Relaxed structures: amorphous B0.7Ge0.3O1.65 on 4H-SiC

The learned potential PET-MAD made the insulator by melting and quenching. DFT then relaxed each cell, the stacks only partly.

A periodic stack with two interfaces, and hydrogen caps where the channel is cut (B30C120Ge13H24O83Si120), relaxed in r2SCAN:
390
Lattice="9.2284 5.328 0 -9.2284 5.328 0 0 0 47.1202" pbc="T T T"
Si 1.557 2.637 0.019
Si -3.082 5.327 0.011
Si -6.162 5.291 0.062
Si 0 5.291 0.093
C -3.06 1.786 0.537
C 0.005 1.772 0.627
C -4.61 4.431 0.638
C 1.582 4.431 0.61
C -3.083 7.109 0.59
C 3.09 7.107 0.568
C 1.509 9.741 0.618
C -1.552 9.758 0.599
C -1.556 4.442 0.689
C 4.618 4.4 0.663
C -6.159 7.07 0.667
C -0.004 7.074 0.653
Si -3.073 1.785 2.468
Si 0 1.777 2.508
Si -4.611 4.436 2.507
Si -1.546 4.441 2.534
Si 1.553 4.442 2.505
Si 4.614 4.431 2.518
Si 7.685 4.441 2.495
Si -6.152 7.103 2.525
Si -3.079 7.111 2.494
Si -0.001 7.101 2.52
Si 3.081 7.109 2.478
Si 1.531 9.764 2.504
C -1.538 0.888 3.142
C 1.538 0.888 3.142
C -6.152 3.552 3.142
C -3.076 3.552 3.142
C 0 3.552 3.142
C 3.076 3.552 3.142
C 6.152 3.552 3.142
C -4.614 6.216 3.142
C -1.538 6.216 3.142
C 1.538 6.216 3.142
C 4.614 6.216 3.142
C 0 8.88 3.142
Si -1.538 0.888 5.036
Si 1.538 0.888 5.036
Si -6.152 3.552 5.036
Si -3.076 3.552 5.036
Si 0 3.552 5.036
Si 3.076 3.552 5.036
Si 6.152 3.552 5.036
Si -4.614 6.216 5.036
Si -1.538 6.216 5.036
Si 1.538 6.216 5.036
Si 4.614 6.216 5.036
Si 0 8.88 5.036
C -3.076 1.776 5.666
C 0 1.776 5.666
C 3.076 1.776 5.666
C -7.69 4.44 5.666
C -4.614 4.44 5.666
C -1.538 4.44 5.666
C 1.538 4.44 5.666
C 4.614 4.44 5.666
C 7.69 4.44 5.666
C -3.076 7.104 5.666
C 0 7.104 5.666
C 3.076 7.104 5.666
Si -3.076 1.776 7.554
Si 0 1.776 7.554
Si 3.076 1.776 7.554
Si -7.69 4.44 7.554
Si -4.614 4.44 7.554
Si -1.538 4.44 7.554
Si 1.538 4.44 7.554
Si 4.614 4.44 7.554
Si 7.69 4.44 7.554
Si -3.076 7.104 7.554
Si 0 7.104 7.554
Si 3.076 7.104 7.554
C 0 0 8.178
C -4.614 2.664 8.178
C -1.538 2.664 8.178
C 1.538 2.664 8.178
C 4.614 2.664 8.178
C -6.152 5.328 8.178
C -3.076 5.328 8.178
C 0 5.328 8.178
C 3.076 5.328 8.178
C 6.152 5.328 8.178
C -1.538 7.992 8.178
C 1.538 7.992 8.178
Si 0 0 10.071
Si -4.614 2.664 10.071
Si -1.538 2.664 10.071
Si 1.538 2.664 10.071
Si 4.614 2.664 10.071
Si -6.152 5.328 10.071
Si -3.076 5.328 10.071
Si 0 5.328 10.071
Si 3.076 5.328 10.071
Si 6.152 5.328 10.071
Si -1.538 7.992 10.071
Si 1.538 7.992 10.071
C -3.076 1.776 10.702
C 0 1.776 10.702
C 3.076 1.776 10.702
C -7.69 4.44 10.702
C -4.614 4.44 10.702
C -1.538 4.44 10.702
C 1.538 4.44 10.702
C 4.614 4.44 10.702
C 7.69 4.44 10.702
C -3.076 7.104 10.702
C 0 7.104 10.702
C 3.076 7.104 10.702
H -3.076 1.776 11.772
H 0 1.776 11.772
H 3.076 1.776 11.772
H -7.69 4.44 11.772
H -4.614 4.44 11.772
H -1.538 4.44 11.772
H 1.538 4.44 11.772
H 4.614 4.44 11.772
H 7.69 4.44 11.772
H -3.076 7.104 11.772
H 0 7.104 11.772
H 3.076 7.104 11.772
H -3.076 1.776 15.632
H 0 1.776 15.632
H 3.076 1.776 15.632
H -7.69 4.44 15.632
H -4.614 4.44 15.632
H -1.538 4.44 15.632
H 1.538 4.44 15.632
H 4.614 4.44 15.632
H 7.69 4.44 15.632
H -3.076 7.104 15.632
H 0 7.104 15.632
H 3.076 7.104 15.632
C -3.076 1.776 16.702
C 0 1.776 16.702
C 3.076 1.776 16.702
C -7.69 4.44 16.702
C -4.614 4.44 16.702
C -1.538 4.44 16.702
C 1.538 4.44 16.702
C 4.614 4.44 16.702
C 7.69 4.44 16.702
C -3.076 7.104 16.702
C 0 7.104 16.702
C 3.076 7.104 16.702
Si 0 0 17.333
Si -4.614 2.664 17.333
Si -1.538 2.664 17.333
Si 1.538 2.664 17.333
Si 4.614 2.664 17.333
Si -6.152 5.328 17.333
Si -3.076 5.328 17.333
Si 0 5.328 17.333
Si 3.076 5.328 17.333
Si 6.152 5.328 17.333
Si -1.538 7.992 17.333
Si 1.538 7.992 17.333
C 0 0 19.227
C -4.614 2.664 19.227
C -1.538 2.664 19.227
C 1.538 2.664 19.227
C 4.614 2.664 19.227
C -6.152 5.328 19.227
C -3.076 5.328 19.227
C 0 5.328 19.227
C 3.076 5.328 19.227
C 6.152 5.328 19.227
C -1.538 7.992 19.227
C 1.538 7.992 19.227
Si -3.076 1.776 19.85
Si 0 1.776 19.85
Si 3.076 1.776 19.85
Si -7.69 4.44 19.85
Si -4.614 4.44 19.85
Si -1.538 4.44 19.85
Si 1.538 4.44 19.85
Si 4.614 4.44 19.85
Si 7.69 4.44 19.85
Si -3.076 7.104 19.85
Si 0 7.104 19.85
Si 3.076 7.104 19.85
C -3.076 1.776 21.738
C 0 1.776 21.738
C 3.076 1.776 21.738
C -7.69 4.44 21.738
C -4.614 4.44 21.738
C -1.538 4.44 21.738
C 1.538 4.44 21.738
C 4.614 4.44 21.738
C 7.69 4.44 21.738
C -3.076 7.104 21.738
C 0 7.104 21.738
C 3.076 7.104 21.738
Si -1.538 0.888 22.368
Si 1.538 0.888 22.368
Si -6.152 3.552 22.368
Si -3.076 3.552 22.368
Si 0 3.552 22.368
Si 3.076 3.552 22.368
Si 6.152 3.552 22.368
Si -4.614 6.216 22.368
Si -1.538 6.216 22.368
Si 1.538 6.216 22.368
Si 4.614 6.216 22.368
Si 0 8.88 22.368
C -1.538 0.888 24.262
C 1.538 0.888 24.262
C -6.152 3.552 24.262
C -3.076 3.552 24.262
C 0 3.552 24.262
C 3.076 3.552 24.262
C 6.152 3.552 24.262
C -4.614 6.216 24.262
C -1.538 6.216 24.262
C 1.538 6.216 24.262
C 4.614 6.216 24.262
C 0 8.88 24.262
Si -3.069 1.784 24.885
Si -0.004 1.787 24.911
Si 3.086 1.782 24.905
Si -7.695 4.445 24.926
Si -4.628 4.435 24.902
Si -1.523 4.444 24.862
Si 1.541 4.433 24.872
Si 4.608 4.443 24.921
Si 7.684 4.445 24.914
Si -3.075 7.108 24.896
Si 0.002 7.107 24.893
Si 3.066 7.11 24.916
C -3.056 1.805 26.739
C 1.549 4.408 26.719
C -1.486 4.46 26.707
C -0.009 1.807 26.812
C -4.644 4.42 26.796
C 7.66 4.448 26.815
C -7.714 4.462 26.835
C 4.6 4.453 26.826
C -6.116 7.113 26.775
C -3.064 7.095 26.778
C 0.005 7.106 26.763
C 3.041 7.113 26.821
Si -3.057 5.299 27.287
Si -0.044 0.045 27.443
Si -1.547 2.734 27.414
Si 1.576 2.658 27.407
Si 0.056 5.327 27.354
Si 3.025 5.321 27.413
Si -6.158 5.364 27.449
Si 6.124 5.384 27.42
Si -1.532 7.983 27.411
Si 4.617 7.954 27.406
Si -4.569 7.999 27.486
Si 1.491 8.017 27.479
O -2.94 4.992 28.845
O -0.182 0.154 29.043
O 1.68 2.637 29.037
O 0.315 5.287 28.987
O 2.748 5.298 29.031
O 6.001 5.632 29.035
O 4.717 7.686 29.02
O -1.469 7.938 29.032
O -1.673 2.983 29.058
O -6.195 5.48 29.076
O -4.434 8 29.069
O 1.313 8.005 29.123
B -2.332 4.071 29.637
B 1.533 5.233 29.68
B 5.402 6.682 29.701
Ge 2.522 1.498 30.132
Ge -0.144 7.983 30.165
B -4.159 7.698 30.503
O -3.313 6.504 30.626
Ge -0.214 0.317 30.798
O -2.503 4.266 30.966
O 1.523 5.201 31.039
O 5.477 6.801 31.04
O -5.465 7.446 31.127
O 5.704 3.486 31.19
O 1.312 0.983 31.257
O -0.268 9.309 31.281
B -3.289 5.375 31.351
O -0.255 6.747 31.374
O -1.401 1.293 31.546
B -2.69 1.623 31.877
B 0.639 5.841 31.874
O -4.025 5.239 32.51
B -3.226 8.642 32.487
O -2.919 2.245 33.063
O -3.3 7.407 33.096
O 0.662 5.567 33.207
B -4.22 6.399 33.196
O 6.415 4.325 33.33
O 2.674 9.106 33.626
O 0.209 0.135 33.957
B -2.046 2.672 34.021
O 3.452 6.923 34.017
O -5.189 6.557 34.154
O -1.966 3.995 34.328
O 3.41 4.114 34.28
B 3.569 8.264 34.263
Ge 1.254 9.527 34.54
B 8.292 5.826 34.629
O -1.224 1.827 34.684
B 6.555 4.149 34.706
Ge 0.293 6.355 34.734
O 0.262 8.1 34.736
Ge 4.187 2.742 35.054
O -4.721 3.401 35.141
Ge 3.203 5.616 35.141
B -2.109 4.896 35.321
O 7.501 4.929 35.303
O -1.229 5.931 35.47
O -3.435 8.638 35.485
O 1.585 5.794 35.786
O -7.278 4.862 36.008
B -4.313 4.099 36.226
O -3.165 4.847 36.218
O 4.441 5.673 36.378
O 3.217 2.363 36.452
Ge -7.051 6.366 36.871
O 0.578 1.623 37.184
O -4.997 3.971 37.419
B 4.648 5.994 37.681
O 5.918 5.841 38.185
B -5.895 4.463 38.333
O -6.348 5.744 38.341
B 0.014 1.823 38.408
O -2.576 2.777 38.412
B -2.341 1.409 38.457
O 3.605 6.394 38.463
O -1.068 1.028 38.741
O 0.52 2.801 39.213
O -6.353 3.679 39.354
Ge -3.095 3.895 39.677
Ge 3.322 7.415 39.837
O -1.631 4.249 40.614
O 1.936 6.69 40.578
Ge -0.088 3.406 40.731
O 4.861 7.77 40.726
B 2.068 5.454 41.163
O 1.035 4.602 41.255
O 3.328 5.193 41.677
O -2.486 1.778 41.821
O -0.144 2.093 41.88
B 5.425 7.386 42.004
B -1.277 1.57 42.434
B 3.604 4.461 42.798
O 4.709 7.402 43.118
O 2.761 3.47 43.16
O 0.001 6.609 43.265
B -1.021 5.699 43.351
O -2.317 6.083 43.419
O 4.729 4.747 43.523
O -6.359 6.178 43.481
O -0.089 9.412 43.5
O -1.177 0.839 43.562
O -3.791 4.244 43.562
O -0.779 4.325 43.557
O -6.074 3.8 43.725
B -4.761 3.215 43.984
B -6.225 5.029 44.223
B -3.106 5.197 44.16
B 8.776 5.217 44.177
Ge 2.954 2.317 44.437
Ge 0.005 7.926 44.402
B 4.701 5.099 44.831
B -0.654 4.068 44.891
O -4.596 2.788 45.398
O 1.588 2.584 45.505
O 4.4 2.559 45.458
O -1.241 2.982 45.493
O 5.901 5.228 45.493
O -3.045 5.345 45.528
O 3.468 5.275 45.473
O 9.136 5.358 45.495
O -1.403 7.934 45.475
O 1.391 7.855 45.476
O -0.053 5.096 45.597
O -6.182 5.303 45.581
Si -4.609 2.702 46.987
Si -1.495 2.71 47.102
Si 3.144 5.326 47.093
Si 6.121 5.31 47.113
Si 9.207 5.333 47.108
Si -4.653 7.957 47.103
Si -1.523 7.972 47.099
Si 1.514 7.957 47.1

A periodic stack with two interfaces, and hydrogen caps where the channel is cut (B30C120Ge13H24O83Si120), relaxed in r2SCAN:
390
Lattice="9.2284 5.328 0 -9.2284 5.328 0 0 0 48.0609" pbc="T T T"
Si -0.001 0.048 0.006
Si -1.582 2.723 0.019
Si -6.156 5.27 0.014
Si -3.05 5.297 0.034
Si 0.054 5.305 -0.001
Si 3.014 5.291 0.017
Si 6.11 5.353 -0.004
Si 1.511 2.606 0.104
Si 4.623 7.92 0.096
C 0.009 7.12 0.52
C -4.605 4.402 0.621
C 4.59 4.427 0.594
C 7.677 4.458 0.558
C -6.151 7.059 0.624
C -3.095 7.085 0.604
C 3.051 7.079 0.637
C -3.06 1.769 0.688
C -0.06 1.794 0.664
C 1.534 4.389 0.688
C -7.715 4.453 0.652
C -1.504 4.47 0.661
Si -3.068 1.773 2.543
Si -0.018 1.781 2.534
Si -4.613 4.433 2.519
Si -1.526 4.445 2.53
Si 1.537 4.429 2.543
Si 4.608 4.437 2.502
Si 7.689 4.447 2.492
Si -6.149 7.092 2.518
Si -3.081 7.098 2.505
Si 0.003 7.108 2.478
Si 3.069 7.097 2.521
Si 1.532 9.77 2.522
C -1.538 0.888 3.142
C 1.538 0.888 3.142
C -6.152 3.552 3.142
C -3.076 3.552 3.142
C 0 3.552 3.142
C 3.076 3.552 3.142
C 6.152 3.552 3.142
C -4.614 6.216 3.142
C -1.538 6.216 3.142
C 1.538 6.216 3.142
C 4.614 6.216 3.142
C 0 8.88 3.142
Si -1.538 0.888 5.036
Si 1.538 0.888 5.036
Si -6.152 3.552 5.036
Si -3.076 3.552 5.036
Si 0 3.552 5.036
Si 3.076 3.552 5.036
Si 6.152 3.552 5.036
Si -4.614 6.216 5.036
Si -1.538 6.216 5.036
Si 1.538 6.216 5.036
Si 4.614 6.216 5.036
Si 0 8.88 5.036
C -3.076 1.776 5.666
C 0 1.776 5.666
C 3.076 1.776 5.666
C -7.69 4.44 5.666
C -4.614 4.44 5.666
C -1.538 4.44 5.666
C 1.538 4.44 5.666
C 4.614 4.44 5.666
C 7.69 4.44 5.666
C -3.076 7.104 5.666
C 0 7.104 5.666
C 3.076 7.104 5.666
Si -3.076 1.776 7.554
Si 0 1.776 7.554
Si 3.076 1.776 7.554
Si -7.69 4.44 7.554
Si -4.614 4.44 7.554
Si -1.538 4.44 7.554
Si 1.538 4.44 7.554
Si 4.614 4.44 7.554
Si 7.69 4.44 7.554
Si -3.076 7.104 7.554
Si 0 7.104 7.554
Si 3.076 7.104 7.554
C 0 0 8.178
C -4.614 2.664 8.178
C -1.538 2.664 8.178
C 1.538 2.664 8.178
C 4.614 2.664 8.178
C -6.152 5.328 8.178
C -3.076 5.328 8.178
C 0 5.328 8.178
C 3.076 5.328 8.178
C 6.152 5.328 8.178
C -1.538 7.992 8.178
C 1.538 7.992 8.178
Si 0 0 10.071
Si -4.614 2.664 10.071
Si -1.538 2.664 10.071
Si 1.538 2.664 10.071
Si 4.614 2.664 10.071
Si -6.152 5.328 10.071
Si -3.076 5.328 10.071
Si 0 5.328 10.071
Si 3.076 5.328 10.071
Si 6.152 5.328 10.071
Si -1.538 7.992 10.071
Si 1.538 7.992 10.071
C -3.076 1.776 10.702
C 0 1.776 10.702
C 3.076 1.776 10.702
C -7.69 4.44 10.702
C -4.614 4.44 10.702
C -1.538 4.44 10.702
C 1.538 4.44 10.702
C 4.614 4.44 10.702
C 7.69 4.44 10.702
C -3.076 7.104 10.702
C 0 7.104 10.702
C 3.076 7.104 10.702
H -3.076 1.776 11.772
H 0 1.776 11.772
H 3.076 1.776 11.772
H -7.69 4.44 11.772
H -4.614 4.44 11.772
H -1.538 4.44 11.772
H 1.538 4.44 11.772
H 4.614 4.44 11.772
H 7.69 4.44 11.772
H -3.076 7.104 11.772
H 0 7.104 11.772
H 3.076 7.104 11.772
H -3.076 1.776 15.632
H 0 1.776 15.632
H 3.076 1.776 15.632
H -7.69 4.44 15.632
H -4.614 4.44 15.632
H -1.538 4.44 15.632
H 1.538 4.44 15.632
H 4.614 4.44 15.632
H 7.69 4.44 15.632
H -3.076 7.104 15.632
H 0 7.104 15.632
H 3.076 7.104 15.632
C -3.076 1.776 16.702
C 0 1.776 16.702
C 3.076 1.776 16.702
C -7.69 4.44 16.702
C -4.614 4.44 16.702
C -1.538 4.44 16.702
C 1.538 4.44 16.702
C 4.614 4.44 16.702
C 7.69 4.44 16.702
C -3.076 7.104 16.702
C 0 7.104 16.702
C 3.076 7.104 16.702
Si 0 0 17.333
Si -4.614 2.664 17.333
Si -1.538 2.664 17.333
Si 1.538 2.664 17.333
Si 4.614 2.664 17.333
Si -6.152 5.328 17.333
Si -3.076 5.328 17.333
Si 0 5.328 17.333
Si 3.076 5.328 17.333
Si 6.152 5.328 17.333
Si -1.538 7.992 17.333
Si 1.538 7.992 17.333
C 0 0 19.227
C -4.614 2.664 19.227
C -1.538 2.664 19.227
C 1.538 2.664 19.227
C 4.614 2.664 19.227
C -6.152 5.328 19.227
C -3.076 5.328 19.227
C 0 5.328 19.227
C 3.076 5.328 19.227
C 6.152 5.328 19.227
C -1.538 7.992 19.227
C 1.538 7.992 19.227
Si -3.076 1.776 19.85
Si 0 1.776 19.85
Si 3.076 1.776 19.85
Si -7.69 4.44 19.85
Si -4.614 4.44 19.85
Si -1.538 4.44 19.85
Si 1.538 4.44 19.85
Si 4.614 4.44 19.85
Si 7.69 4.44 19.85
Si -3.076 7.104 19.85
Si 0 7.104 19.85
Si 3.076 7.104 19.85
C -3.076 1.776 21.738
C 0 1.776 21.738
C 3.076 1.776 21.738
C -7.69 4.44 21.738
C -4.614 4.44 21.738
C -1.538 4.44 21.738
C 1.538 4.44 21.738
C 4.614 4.44 21.738
C 7.69 4.44 21.738
C -3.076 7.104 21.738
C 0 7.104 21.738
C 3.076 7.104 21.738
Si -1.538 0.888 22.369
Si 1.538 0.888 22.369
Si -6.152 3.552 22.369
Si -3.076 3.552 22.369
Si 0 3.552 22.369
Si 3.076 3.552 22.369
Si 6.152 3.552 22.369
Si -4.614 6.216 22.369
Si -1.538 6.216 22.369
Si 1.538 6.216 22.369
Si 4.614 6.216 22.369
Si 0 8.88 22.369
C -1.538 0.888 24.262
C 1.538 0.888 24.262
C -6.152 3.552 24.262
C -3.076 3.552 24.262
C 0 3.552 24.262
C 3.076 3.552 24.262
C 6.152 3.552 24.262
C -4.614 6.216 24.262
C -1.538 6.216 24.262
C 1.538 6.216 24.262
C 4.614 6.216 24.262
C 0 8.88 24.262
Si -3.068 1.785 24.934
Si 0.006 1.766 24.915
Si 3.072 1.782 24.904
Si -7.683 4.449 24.859
Si -4.613 4.428 24.889
Si -1.539 4.44 24.88
Si 1.54 4.44 24.884
Si 4.627 4.432 24.915
Si 7.687 4.444 24.91
Si -3.078 7.102 24.884
Si -0.002 7.106 24.865
Si 3.072 7.11 24.855
C -7.661 4.463 26.711
C -1.52 4.454 26.742
C 0.001 7.133 26.733
C 3.063 7.118 26.703
C 0.025 1.749 26.817
C 3.075 1.794 26.801
C -4.609 4.413 26.771
C 4.65 4.433 26.848
C 7.69 4.445 26.825
C 1.549 4.455 26.76
C -3.077 7.092 26.757
C -3.052 1.809 26.877
Si 0.004 5.373 27.336
Si 3.09 5.357 27.32
Si 1.541 8.028 27.291
Si 1.539 2.692 27.447
Si -6.139 5.327 27.362
Si -3.055 5.301 27.354
Si -4.601 7.96 27.446
Si -1.548 7.969 27.373
Si 4.57 7.968 27.429
Si 0.046 10.616 27.407
Si -1.457 2.716 27.478
Si 6.182 5.363 27.49
O 3.21 5.597 28.924
O 1.455 8.212 28.925
O -1.146 2.925 29.047
O -6.026 5.332 29.006
O -3.157 5.285 28.998
O -0.013 5.441 28.963
O -1.587 7.858 28.994
O 0.17 10.271 29.038
O 1.484 2.885 29.079
O 6.211 5.472 29.141
O -4.573 7.729 29.103
O 4.26 7.777 29.059
B 0.57 9.053 29.547
B 3.497 6.771 29.613
Ge -4.567 6.046 29.689
Ge 0.246 3.954 29.859
B -1.194 7.859 30.293
B 6.433 5.621 30.46
O -0.062 8.532 30.663
O 3.041 6.691 30.891
O 1.523 4.709 31.002
B 2.687 5.34 31.144
O 6.402 6.849 31.138
O -0.843 3.825 31.33
O 6.802 4.593 31.265
O -2.018 7.288 31.258
O -4.517 5.665 31.399
O -6.624 6.69 31.536
O 3.814 4.678 31.694
B -0.571 2.848 32.132
B -5.591 6.024 32.144
O 0.564 2.143 32.336
B 1.925 2.266 32.293
Ge -2.657 8.543 32.27
B 3.805 3.611 32.504
B 6.484 6.877 32.476
O 4.944 2.923 32.817
O 2.599 3.169 33.047
O -1.578 2.269 33.055
O -4.509 3.363 33.376
O 5.692 6.256 33.391
O -5.732 5.772 33.484
O 2.712 6.496 33.738
O -1.735 8.671 33.752
O 8.405 5.539 33.879
B -0.719 1.528 34.06
Ge 4.32 7.131 34.058
Ge -4.603 4.812 34.369
O 0.918 5.053 34.385
B -1.127 9.663 34.449
B 2.22 5.467 34.517
O -3.194 5.798 34.668
O -0.004 2.199 34.97
B -2.028 5.554 35.327
O -1.569 4.262 35.434
O 3.098 4.925 35.417
Ge 0.134 3.9 35.46
O 4.525 7.316 35.793
O -0.847 9.436 35.764
O -5.239 4.35 35.937
O -1.263 6.537 35.884
O -3.473 8.313 36.282
B -5.089 3.113 36.503
Ge -1.741 8.11 36.465
O 0.979 3.945 36.992
Ge 2.701 4.319 37.016
O 3.61 2.87 37.222
B 4.97 2.899 37.397
O 3.903 8.278 37.832
O 3.125 5.524 38.193
O -1.411 8.162 38.171
O 5.96 6.219 38.322
Ge 4.288 6.757 38.602
O -3.769 8.19 38.671
B -2.323 1.689 38.858
O -2.386 3.073 39.118
B -2.447 8.199 39.06
O -1.044 1.405 39.364
O 2.172 2.704 39.566
O -5.832 5.815 39.641
B -6.408 6.884 39.615
B -1.145 2.772 39.697
O 4.339 7.022 40.303
O -0.362 3.598 40.406
O -0.01 7.331 40.446
O -2.217 8.242 40.393
O 1.919 5.178 40.821
Ge 1.327 3.556 40.855
B -1.122 7.831 41.083
Ge 1.263 6.663 41.444
B 3.879 7.712 41.382
O 2.55 7.794 41.695
O -4.424 2.948 42.226
O 1.681 2.683 42.279
O -1.224 7.895 42.449
O 0.532 6.348 42.993
B -0.563 7.089 43.336
Ge 2.009 2.764 43.983
Ge -4.484 2.97 43.956
O 3.71 2.47 44.156
O 1.01 1.398 44.497
O -6.014 3.601 44.535
O -3.035 3.787 44.523
O 5.019 6.621 44.477
O 1.538 4.331 44.572
O -0.97 7.02 44.619
O -3.265 7.59 44.621
B -4.529 7.793 45.093
B -2.049 7.578 45.223
B 0.827 1.334 45.835
B -6.51 3.83 45.787
B -2.585 3.938 45.803
B 1.54 4.894 45.813
B 5.21 6.568 45.815
O 0.148 0.302 46.435
O 4.44 2.623 46.426
O -1.812 2.957 46.439
O -6.171 5.017 46.438
O 0.334 5.163 46.44
O 2.743 5.207 46.444
O 5.887 5.551 46.43
O -1.816 8.137 46.444
O 1.857 8.255 46.401
O 1.406 2.388 46.539
O -2.937 5.108 46.462
O 4.706 7.672 46.527
Si -4.641 7.97 48.037
Si -1.578 8.002 48.031
Si 1.572 8.04 48.021
